Relaxed structures: V15Rh

One point defect at a time was put into V15Rh: V vacancy (site 3 of 4); C interstitial. The perfect cell has 32 atoms. Its lattice was held, and the atoms relaxed.

A neutral V vacancy (site 3 of 4) in V15Rh (Pm-3m), 32-atom cell, relaxed in r2SCAN:
{"group": "I4/mmm", "cell": {"a": 8.422, "c": 11.91}, "sites": [["Rh", "4c", 0, 0.5, 0], ["V", "2b", 0, 0, 0.5], ["V", "4d", 0, 0.5, 0.25], ["V", "4e", 0, 0, 0.257], ["V", "8f", 0.25, 0.25, 0.25], ["V", "8h", 0.242, 0.242, 0.5], ["V", "16n", 0, 0.2345, 0.12], ["V", "16n", 0, 0.2543, 0.372]]}

A neutral V vacancy (site 3 of 4) in V15Rh (Pm-3m), 32-atom cell, relaxed in PBEsol:
{"group": "I4/mmm", "cell": {"a": 8.36, "c": 11.822}, "sites": [["Rh", "4c", 0, 0.5, 0], ["V", "2b", 0, 0, 0.5], ["V", "4d", 0, 0.5, 0.25], ["V", "4e", 0, 0, 0.2565], ["V", "8f", 0.25, 0.25, 0.25], ["V", "8h", 0.2432, 0.2432, 0.5], ["V", "16n", 0, 0.2355, 0.1207], ["V", "16n", 0, 0.2536, 0.372]]}

A neutral C interstitial in V15Rh (Pm-3m), 32-atom cell, relaxed in r2SCAN:
{"group": "I4mm", "cell": {"a": 8.422, "c": 11.91}, "sites": [["C", "2a", 0, 0, 0.1249], ["Rh", "4b", 0, 0.5, 0.2447], ["V", "2a", 0, 0, 0.2837], ["V", "2a", 0, 0, 0.5045], ["V", "2a", 0, 0, 0.7378], ["V", "2a", 0, 0, 0.9649], ["V", "4b", 0, 0.5, 0.4949], ["V", "8c", 0.2481, 0.2481, 0.9963], ["V", "8c", 0.2483, 0.2483, 0.2462], ["V", "8d", 0, 0.2404, 0.1214], ["V", "8d", 0, 0.253, 0.8658], ["V", "8d", 0, 0.2532, 0.6194], ["V", "8d", 0, 0.2559, 0.3788]]}

A neutral C interstitial in V15Rh (Pm-3m), 32-atom cell, relaxed in PBEsol:
{"group": "I4mm", "cell": {"a": 8.36, "c": 11.822}, "sites": [["C", "2a", 0, 0, 0.1246], ["Rh", "4b", 0, 0.5, 0.2448], ["V", "2a", 0, 0, 0.2837], ["V", "2a", 0, 0, 0.5048], ["V", "2a", 0, 0, 0.7378], ["V", "2a", 0, 0, 0.9644], ["V", "4b", 0, 0.5, 0.4949], ["V", "8c", 0.2482, 0.2482, 0.9964], ["V", "8c", 0.2485, 0.2485, 0.2462], ["V", "8d", 0, 0.2405, 0.1212], ["V", "8d", 0, 0.2526, 0.8663], ["V", "8d", 0, 0.2526, 0.6193], ["V", "8d", 0, 0.2552, 0.3787]]}
